Relaxed structures from a DFT study of RuCp2 adsorbed on bare Ru(0001)

They can include metastable forms and reference structures, such as a clean host or a free molecule. Learned potentials proposed many of the starting structures, and made any amorphous part.

A slab (C10H10Ru65), relaxed in r2SCAN+rVV10 with the first 32 atoms held:
85
Lattice="10.788 0 0 -5.394 9.3427 0 0 0 27" pbc="T T F"
Ru 0 1.557 5
Ru 2.697 1.557 5
Ru 5.394 1.557 5
Ru 8.091 1.557 5
Ru -1.349 3.893 5
Ru 1.349 3.893 5
Ru 4.045 3.893 5
Ru 6.743 3.893 5
Ru -2.697 6.229 5
Ru 0 6.229 5
Ru 2.697 6.229 5
Ru 5.394 6.229 5
Ru -4.045 8.564 5
Ru -1.349 8.564 5
Ru 1.349 8.564 5
Ru 4.045 8.564 5
Ru 1.349 0.779 7.126
Ru 4.045 0.779 7.126
Ru 6.743 0.779 7.126
Ru 9.44 0.779 7.126
Ru 0 3.114 7.126
Ru 2.697 3.114 7.126
Ru 5.394 3.114 7.126
Ru 8.091 3.114 7.126
Ru -1.349 5.45 7.126
Ru 1.349 5.45 7.126
Ru 4.045 5.45 7.126
Ru 6.743 5.45 7.126
Ru -2.697 7.786 7.126
Ru 0 7.786 7.126
Ru 2.697 7.786 7.126
Ru 5.394 7.786 7.126
Ru 0.005 1.554 9.216
Ru 5.394 1.558 9.245
Ru 1.348 3.887 9.239
Ru 4.065 3.9 9.219
Ru -2.698 6.228 9.245
Ru 0.001 6.231 9.237
Ru 5.397 6.208 9.219
Ru 1.347 8.563 9.238
Ru 4.05 8.568 9.239
Ru 8.114 1.547 9.253
Ru 2.698 1.554 9.265
Ru -1.328 3.878 9.252
Ru 6.75 3.889 9.255
Ru 2.698 6.228 9.26
Ru -4.043 8.565 9.265
Ru -1.344 8.562 9.25
Ru 1.365 0.769 11.321
Ru 4.063 0.75 11.291
Ru 6.697 0.801 11.278
Ru 2.743 3.096 11.35
Ru 5.417 3.123 11.284
Ru 8.077 3.123 11.289
Ru 4.074 5.434 11.273
Ru 6.746 5.426 11.284
Ru -1.39 5.478 11.278
Ru 1.327 5.466 11.311
Ru -2.664 7.785 11.291
Ru -0.023 7.799 11.283
Ru 2.672 7.797 11.311
Ru 5.433 7.755 11.35
Ru 9.384 0.765 11.416
Ru -0.016 3.169 11.415
H 3.048 3.46 13.095
H 5.27 7.308 13.095
C 0.807 4.1 13.156
H 1.111 5.223 13.194
H 2.774 8.105 13.194
C 3.595 8.929 13.155
C 1.921 3.135 13.316
C 4.988 8.447 13.316
Ru -0.035 1.577 13.606
C 8.858 0.587 14.246
C -0.125 3.713 14.246
H 7.95 1.142 14.437
H -1.06 4.221 14.437
C 1.763 2.427 14.557
C 5.522 8.938 14.557
H 2.512 1.78 14.992
H -4.331 8.613 14.992
C 9.912 0.39 15.189
C 0.573 2.899 15.189
H 9.947 0.765 16.201
H 0.266 2.681 16.201

A slab (C10H10Ru65), relaxed in r2SCAN+rVV10 with the first 32 atoms held:
85
Lattice="10.788 0 0 -5.394 9.3427 0 0 0 27" pbc="T T F"
Ru 0 1.557 5
Ru 2.697 1.557 5
Ru 5.394 1.557 5
Ru 8.091 1.557 5
Ru -1.349 3.893 5
Ru 1.349 3.893 5
Ru 4.045 3.893 5
Ru 6.743 3.893 5
Ru -2.697 6.229 5
Ru 0 6.229 5
Ru 2.697 6.229 5
Ru 5.394 6.229 5
Ru -4.045 8.564 5
Ru -1.349 8.564 5
Ru 1.349 8.564 5
Ru 4.045 8.564 5
Ru 1.349 0.779 7.126
Ru 4.045 0.779 7.126
Ru 6.743 0.779 7.126
Ru 9.44 0.779 7.126
Ru 0 3.114 7.126
Ru 2.697 3.114 7.126
Ru 5.394 3.114 7.126
Ru 8.091 3.114 7.126
Ru -1.349 5.45 7.126
Ru 1.349 5.45 7.126
Ru 4.045 5.45 7.126
Ru 6.743 5.45 7.126
Ru -2.697 7.786 7.126
Ru 0 7.786 7.126
Ru 2.697 7.786 7.126
Ru 5.394 7.786 7.126
Ru 5.403 1.55 9.25
Ru 2.704 1.551 9.241
Ru 1.358 3.888 9.25
Ru 4.054 3.891 9.249
Ru 0.011 6.225 9.249
Ru 2.706 6.223 9.239
Ru 5.4 6.225 9.249
Ru 1.357 8.56 9.241
Ru 4.055 8.559 9.239
Ru 0.009 1.548 9.251
Ru 8.1 1.549 9.25
Ru -1.339 3.886 9.253
Ru 6.75 3.887 9.253
Ru -2.689 6.226 9.251
Ru -4.04 8.563 9.252
Ru -1.34 8.564 9.252
Ru 1.339 0.764 11.338
Ru 4.062 0.764 11.33
Ru 6.774 0.767 11.291
Ru 9.418 0.767 11.292
Ru -0.037 3.13 11.282
Ru 2.702 3.127 11.31
Ru 5.442 3.135 11.285
Ru 8.097 3.104 11.299
Ru 6.743 5.449 11.298
Ru -1.337 5.45 11.297
Ru 1.343 5.472 11.288
Ru 4.06 5.474 11.291
Ru -2.695 7.736 11.28
Ru 0.021 7.765 11.289
Ru 2.699 7.781 11.302
Ru 5.382 7.765 11.291
C 3.856 2.026 13.643
C 2.056 0.514 13.726
C 3.51 0.616 13.703
C 1.512 1.857 13.694
H 4.853 2.435 13.741
C 2.623 2.796 13.672
H 0.471 2.122 13.814
H 2.549 3.868 13.8
H -3.898 8.947 13.88
H -1.196 9.141 13.858
Ru 2.743 1.611 15.505
H 4.945 2.386 17.245
H 2.745 3.945 17.237
C 2.069 0.661 17.334
C 3.496 0.677 17.312
C 1.611 2.017 17.31
C 3.923 2.041 17.274
H 0.581 2.339 17.313
C 2.758 2.867 17.275
H -1.255 9.153 17.312
H -3.949 9.124 17.353

A slab (C10H10Ru65), relaxed in r2SCAN+rVV10 with the first 32 atoms held:
85
Lattice="10.788 0 0 -5.394 9.3427 0 0 0 27" pbc="T T F"
Ru 0 1.557 5
Ru 2.697 1.557 5
Ru 5.394 1.557 5
Ru 8.091 1.557 5
Ru -1.349 3.893 5
Ru 1.349 3.893 5
Ru 4.045 3.893 5
Ru 6.743 3.893 5
Ru -2.697 6.229 5
Ru 0 6.229 5
Ru 2.697 6.229 5
Ru 5.394 6.229 5
Ru -4.045 8.564 5
Ru -1.349 8.564 5
Ru 1.349 8.564 5
Ru 4.045 8.564 5
Ru 1.349 0.779 7.126
Ru 4.045 0.779 7.126
Ru 6.743 0.779 7.126
Ru 9.44 0.779 7.126
Ru 0 3.114 7.126
Ru 2.697 3.114 7.126
Ru 5.394 3.114 7.126
Ru 8.091 3.114 7.126
Ru -1.349 5.45 7.126
Ru 1.349 5.45 7.126
Ru 4.045 5.45 7.126
Ru 6.743 5.45 7.126
Ru -2.697 7.786 7.126
Ru 0 7.786 7.126
Ru 2.697 7.786 7.126
Ru 5.394 7.786 7.126
Ru 0.016 1.544 9.236
Ru 2.7 1.553 9.232
Ru 5.402 1.554 9.243
Ru 8.078 1.554 9.236
Ru -1.338 3.884 9.244
Ru 4.051 3.886 9.244
Ru 6.768 3.9 9.225
Ru -2.693 6.228 9.243
Ru 0.009 6.224 9.246
Ru 2.703 6.227 9.248
Ru 5.392 6.204 9.233
Ru -4.043 8.57 9.235
Ru 1.356 8.555 9.248
Ru 4.046 8.555 9.246
Ru 1.356 3.877 9.258
Ru -1.348 8.563 9.259
Ru 6.755 0.745 11.276
Ru 4.027 0.769 11.307
Ru 9.401 0.807 11.318
Ru -0.026 3.146 11.287
Ru 2.686 3.091 11.31
Ru 8.114 3.111 11.298
Ru -1.335 5.452 11.285
Ru 1.34 5.463 11.288
Ru 4.032 5.465 11.275
Ru 6.756 5.463 11.3
Ru -2.683 7.742 11.285
Ru 5.398 7.724 11.319
Ru 0.012 7.766 11.289
Ru 2.67 7.767 11.297
Ru 5.363 3.094 11.385
Ru 1.306 0.749 11.473
H 6.754 3.886 12.332
H 9.605 0.745 13.196
C -0.028 0.814 13.166
H 5.447 7.923 13.189
C -4.693 8.885 13.157
C 4.673 2.689 13.259
Ru 2.738 1.558 13.705
H 5.619 0.708 13.779
H 3.416 4.483 13.797
C 4.952 1.514 14.058
C 3.79 3.504 14.067
C -3.688 8.968 14.241
C 0.559 1.626 14.257
H 0.12 2.552 14.604
H -3.106 8.117 14.571
C 1.364 0.751 15.057
C 4.253 1.606 15.292
C 3.532 2.839 15.298
H 1.646 0.903 16.09
H 4.274 0.876 16.088
H 2.909 3.209 16.099

A slab (C10H10Ru65), relaxed in rev-vdW-DF2 with the first 32 atoms held:
85
Lattice="10.8452 0 0 -5.4226 9.3922 0 0 0 27.1431" pbc="T T F"
Ru 0 1.565 5.026
Ru 2.711 1.565 5.026
Ru 5.423 1.565 5.026
Ru 8.134 1.565 5.026
Ru -1.356 3.914 5.026
Ru 1.356 3.914 5.026
Ru 4.066 3.914 5.026
Ru 6.779 3.914 5.026
Ru -2.711 6.262 5.026
Ru 0 6.262 5.026
Ru 2.711 6.262 5.026
Ru 5.423 6.262 5.026
Ru -4.066 8.609 5.026
Ru -1.356 8.609 5.026
Ru 1.356 8.609 5.026
Ru 4.066 8.609 5.026
Ru 1.356 0.783 7.164
Ru 4.066 0.783 7.164
Ru 6.779 0.783 7.164
Ru 9.49 0.783 7.164
Ru 0 3.131 7.164
Ru 2.711 3.131 7.164
Ru 5.423 3.131 7.164
Ru 8.134 3.131 7.164
Ru -1.356 5.479 7.164
Ru 1.356 5.479 7.164
Ru 4.066 5.479 7.164
Ru 6.779 5.479 7.164
Ru -2.711 7.827 7.164
Ru 0 7.827 7.164
Ru 2.711 7.827 7.164
Ru 5.423 7.827 7.164
Ru 0.005 1.563 9.267
Ru 2.711 1.563 9.314
Ru 5.423 1.566 9.292
Ru 8.155 1.556 9.301
Ru -1.337 3.9 9.3
Ru 1.355 3.908 9.288
Ru 4.085 3.923 9.266
Ru 6.785 3.91 9.302
Ru 5.424 6.241 9.266
Ru -2.712 6.261 9.292
Ru -0.001 6.264 9.286
Ru 2.712 6.261 9.308
Ru -4.065 8.611 9.314
Ru -1.353 8.608 9.297
Ru 1.353 8.61 9.286
Ru 4.071 8.613 9.288
Ru 6.733 0.807 11.341
Ru 5.444 3.138 11.345
Ru -1.399 5.506 11.341
Ru 4.093 5.464 11.336
Ru 6.783 5.457 11.345
Ru -0.023 7.84 11.345
Ru 1.37 0.774 11.383
Ru 4.083 0.758 11.352
Ru 2.755 3.112 11.407
Ru 8.118 3.14 11.352
Ru 1.333 5.497 11.37
Ru -2.681 7.825 11.352
Ru 2.684 7.838 11.371
Ru 5.461 7.798 11.407
Ru 9.435 0.77 11.474
Ru -0.016 3.185 11.474
H 3.069 3.522 13.171
C 0.818 4.123 13.223
H 5.263 7.321 13.171
C 3.617 8.97 13.223
H 1.107 5.255 13.268
H 2.78 8.154 13.268
C 1.947 3.168 13.381
C 5.008 8.47 13.381
Ru -0.028 1.582 13.661
C 8.92 0.588 14.311
C -0.116 3.72 14.311
H 8.009 1.152 14.506
H -1.061 4.228 14.507
C 1.782 2.435 14.614
C 5.561 8.98 14.613
H 2.54 1.785 15.048
H -4.343 8.648 15.048
C 9.983 0.389 15.253
C 0.588 2.9 15.254
H 10.02 0.762 16.274
H 0.283 2.681 16.275

A slab (C10H10Ru65), relaxed in vdW-DF2 with the first 32 atoms held:
85
Lattice="11.1785 0 0 -5.5893 9.6809 0 0 0 27.9774" pbc="T T F"
Ru 0 1.613 5.181
Ru 2.795 1.613 5.181
Ru 5.589 1.613 5.181
Ru 8.384 1.613 5.181
Ru -1.398 4.034 5.181
Ru 1.398 4.034 5.181
Ru 4.191 4.034 5.181
Ru 6.987 4.034 5.181
Ru -2.795 6.455 5.181
Ru 0 6.455 5.181
Ru 2.795 6.455 5.181
Ru 5.589 6.455 5.181
Ru -4.191 8.874 5.181
Ru -1.398 8.874 5.181
Ru 1.398 8.874 5.181
Ru 4.191 8.874 5.181
Ru 1.398 0.807 7.384
Ru 4.191 0.807 7.384
Ru 6.987 0.807 7.384
Ru 9.782 0.807 7.384
Ru 0 3.227 7.384
Ru 2.795 3.227 7.384
Ru 5.589 3.227 7.384
Ru 8.384 3.227 7.384
Ru -1.398 5.647 7.384
Ru 1.398 5.647 7.384
Ru 4.191 5.647 7.384
Ru 6.987 5.647 7.384
Ru -2.795 8.068 7.384
Ru 0 8.068 7.384
Ru 2.795 8.068 7.384
Ru 5.589 8.068 7.384
Ru 0.011 1.617 9.591
Ru 2.799 1.625 9.577
Ru 5.591 1.61 9.568
Ru 8.381 1.626 9.556
Ru -1.385 4.026 9.578
Ru 1.396 4.025 9.594
Ru 4.208 4.037 9.573
Ru 6.992 4.037 9.583
Ru -2.781 6.442 9.579
Ru 0.004 6.445 9.588
Ru 2.799 6.444 9.57
Ru 5.6 6.456 9.601
Ru -4.197 8.884 9.58
Ru -1.389 8.878 9.582
Ru 1.398 8.871 9.572
Ru 4.201 8.867 9.564
Ru 9.604 0.715 11.729
Ru 4.192 0.794 11.704
Ru 6.982 0.813 11.7
Ru 5.628 3.178 11.682
Ru 8.364 3.237 11.705
Ru 2.837 3.263 11.75
Ru -1.404 5.618 11.702
Ru 4.227 5.679 11.749
Ru 7.045 5.665 11.693
Ru -2.793 8.066 11.697
Ru -0.02 8.086 11.687
Ru 2.776 8.096 11.672
Ru 5.613 8.093 11.703
Ru 1.542 0.732 11.78
Ru -0.034 3.287 11.779
Ru 1.388 5.647 11.777
Ru -0.085 1.31 13.556
C 2.809 3.902 14.014
C 4.058 4.634 14.058
C 1.741 4.908 14.084
C 3.786 6.033 14.061
C 2.332 6.195 14.098
H 5.019 4.19 14.276
H 2.707 2.906 14.422
H 0.722 4.699 14.363
H 4.486 6.798 14.36
H 1.825 7.11 14.365
H 3.442 9.498 15.278
C 9.916 0.414 15.434
H 5.987 8.58 15.389
C -5.503 9.608 15.488
C 9.951 1.827 15.626
H 9.098 2.487 15.629
C 0.95 1.042 15.716
H 2.023 0.996 15.815
C 0.14 2.216 15.793
H 0.492 3.216 15.986

A slab (C10H10Ru65), relaxed in rev-vdW-DF2 with the first 32 atoms held:
85
Lattice="10.8452 0 0 -5.4226 9.3922 0 0 0 27.1431" pbc="T T F"
Ru 0 1.565 5.026
Ru 2.711 1.565 5.026
Ru 5.423 1.565 5.026
Ru 8.134 1.565 5.026
Ru -1.356 3.914 5.026
Ru 1.356 3.914 5.026
Ru 4.066 3.914 5.026
Ru 6.779 3.914 5.026
Ru -2.711 6.262 5.026
Ru 0 6.262 5.026
Ru 2.711 6.262 5.026
Ru 5.423 6.262 5.026
Ru -4.066 8.609 5.026
Ru -1.356 8.609 5.026
Ru 1.356 8.609 5.026
Ru 4.066 8.609 5.026
Ru 1.356 0.783 7.164
Ru 4.066 0.783 7.164
Ru 6.779 0.783 7.164
Ru 9.49 0.783 7.164
Ru 0 3.131 7.164
Ru 2.711 3.131 7.164
Ru 5.423 3.131 7.164
Ru 8.134 3.131 7.164
Ru -1.356 5.479 7.164
Ru 1.356 5.479 7.164
Ru 4.066 5.479 7.164
Ru 6.779 5.479 7.164
Ru -2.711 7.827 7.164
Ru 0 7.827 7.164
Ru 2.711 7.827 7.164
Ru 5.423 7.827 7.164
Ru 0.016 1.553 9.285
Ru 2.714 1.561 9.279
Ru 5.43 1.562 9.292
Ru 8.12 1.562 9.284
Ru -1.346 3.904 9.291
Ru 1.363 3.898 9.305
Ru 4.071 3.907 9.293
Ru 6.801 3.92 9.274
Ru 5.42 6.238 9.281
Ru -2.708 6.262 9.29
Ru 0.008 6.257 9.294
Ru 2.717 6.26 9.295
Ru -4.065 8.615 9.284
Ru -1.356 8.608 9.306
Ru 1.363 8.601 9.295
Ru 4.066 8.601 9.295
Ru 6.793 0.748 11.337
Ru -0.026 3.164 11.348
Ru -1.342 5.481 11.346
Ru 1.349 5.49 11.35
Ru 4.053 5.495 11.337
Ru -2.696 7.781 11.346
Ru 0.011 7.807 11.349
Ru 4.048 0.77 11.365
Ru 9.451 0.813 11.377
Ru 2.698 3.105 11.373
Ru 5.389 3.107 11.448
Ru 8.158 3.127 11.359
Ru 6.791 5.491 11.362
Ru 2.686 7.808 11.358
Ru 5.427 7.764 11.379
Ru 1.317 0.754 11.532
H 6.785 3.904 12.403
C -0.02 0.815 13.23
C -4.72 8.926 13.219
H 9.663 0.752 13.272
C 4.711 2.679 13.331
H 5.464 7.964 13.262
H 5.663 0.68 13.824
Ru 2.767 1.547 13.766
H 3.458 4.479 13.898
C 4.992 1.489 14.116
C 3.832 3.489 14.156
C 0.581 1.627 14.32
C -3.705 9.004 14.301
H -3.124 8.143 14.631
H 0.147 2.564 14.67
C 1.384 0.743 15.122
C 4.295 1.566 15.357
C 3.577 2.807 15.383
H 4.32 0.82 16.15
H 1.66 0.886 16.167
H 2.958 3.173 16.2

A slab (C10H10Ru65), relaxed in vdW-DF2 with the first 32 atoms held:
85
Lattice="11.1785 0 0 -5.5893 9.6809 0 0 0 27.9774" pbc="T T F"
Ru 0 1.613 5.181
Ru 2.795 1.613 5.181
Ru 5.589 1.613 5.181
Ru 8.384 1.613 5.181
Ru -1.398 4.034 5.181
Ru 1.398 4.034 5.181
Ru 4.191 4.034 5.181
Ru 6.987 4.034 5.181
Ru -2.795 6.455 5.181
Ru 0 6.455 5.181
Ru 2.795 6.455 5.181
Ru 5.589 6.455 5.181
Ru -4.191 8.874 5.181
Ru -1.398 8.874 5.181
Ru 1.398 8.874 5.181
Ru 4.191 8.874 5.181
Ru 1.398 0.807 7.384
Ru 4.191 0.807 7.384
Ru 6.987 0.807 7.384
Ru 9.782 0.807 7.384
Ru 0 3.227 7.384
Ru 2.795 3.227 7.384
Ru 5.589 3.227 7.384
Ru 8.384 3.227 7.384
Ru -1.398 5.647 7.384
Ru 1.398 5.647 7.384
Ru 4.191 5.647 7.384
Ru 6.987 5.647 7.384
Ru -2.795 8.068 7.384
Ru 0 8.068 7.384
Ru 2.795 8.068 7.384
Ru 5.589 8.068 7.384
Ru 0.028 1.597 9.58
Ru 2.788 1.605 9.567
Ru 5.596 1.615 9.58
Ru 8.372 1.608 9.578
Ru -1.392 4.03 9.574
Ru 1.407 4.02 9.585
Ru 4.2 4.025 9.575
Ru 7.009 4.039 9.555
Ru 5.586 6.436 9.576
Ru -2.789 6.452 9.573
Ru 0.008 6.452 9.576
Ru 2.795 6.454 9.575
Ru -4.189 8.896 9.581
Ru -1.399 8.879 9.589
Ru 1.402 8.864 9.575
Ru 4.194 8.87 9.576
Ru 4.164 0.798 11.718
Ru 6.997 0.762 11.68
Ru 9.74 0.847 11.692
Ru 2.779 3.199 11.716
Ru 8.427 3.212 11.708
Ru -0.031 3.265 11.684
Ru -1.38 5.653 11.69
Ru 1.39 5.663 11.693
Ru 4.166 5.667 11.675
Ru 6.999 5.689 11.709
Ru -2.782 8.02 11.686
Ru 5.6 7.995 11.687
Ru 0.011 8.053 11.694
Ru 2.778 8.056 11.7
Ru 5.557 3.21 11.822
Ru 1.356 0.77 12.025
H 7.046 4.058 12.701
H 10.149 0.881 13.794
C 4.97 2.89 13.802
H 5.913 8.359 13.836
C 0.076 0.898 13.865
C -4.76 9.336 13.909
Ru 2.974 1.771 14.244
H 3.756 4.72 14.343
H 5.888 0.898 14.353
C 5.252 1.725 14.627
C 4.128 3.746 14.623
C 0.672 1.797 14.884
C -3.72 9.495 14.952
H 0.235 2.741 15.175
H -3.112 8.679 15.313
C 1.559 1.009 15.688
C 4.59 1.865 15.884
C 3.895 3.117 15.881
H 1.881 1.239 16.694
H 4.617 1.154 16.696
H 3.303 3.518 16.69
